Relaxed structures: AgCr4MnSe8

In AgCr4MnSe8, every Cr atom was replaced by Fe or Co. Each began in the structure of AgCr4MnSe8, and the atoms and the lattice relaxed within its symmetry.

AgCr4MnSe8 (F-43m), spin-polarized, relaxed in r2SCAN (VASP):
{"group": "F-43m", "cell": {"a": 10.657}, "sites": [["Ag", "4a", 0, 0, 0], ["Cr", "16e", 0.1265, 0.1265, 0.3735], ["Mn", "4d", 0.25, 0.25, 0.75], ["Se", "16e", 0.1148, 0.1148, 0.6148], ["Se", "16e", 0.1383, 0.1383, 0.1383]]}

AgFe4MnSe8 (F-43m), spin-polarized, not the ground state, relaxed in PBEsol (VASP):
{"group": "F-43m", "cell": {"a": 10.047}, "sites": [["Ag", "4a", 0, 0, 0], ["Fe", "16e", 0.122, 0.122, 0.378], ["Mn", "4d", 0.25, 0.25, 0.75], ["Se", "16e", 0.1152, 0.1152, 0.6152], ["Se", "16e", 0.1435, 0.1435, 0.1435]]}

AgCo4MnSe8 (F-43m), spin-polarized, relaxed in PBEsol (VASP):
{"group": "F-43m", "cell": {"a": 10.045}, "sites": [["Ag", "4a", 0, 0, 0], ["Co", "16e", 0.1259, 0.1259, 0.3741], ["Mn", "4d", 0.25, 0.25, 0.75], ["Se", "16e", 0.1117, 0.1117, 0.6117], ["Se", "16e", 0.1434, 0.1434, 0.1434]]}
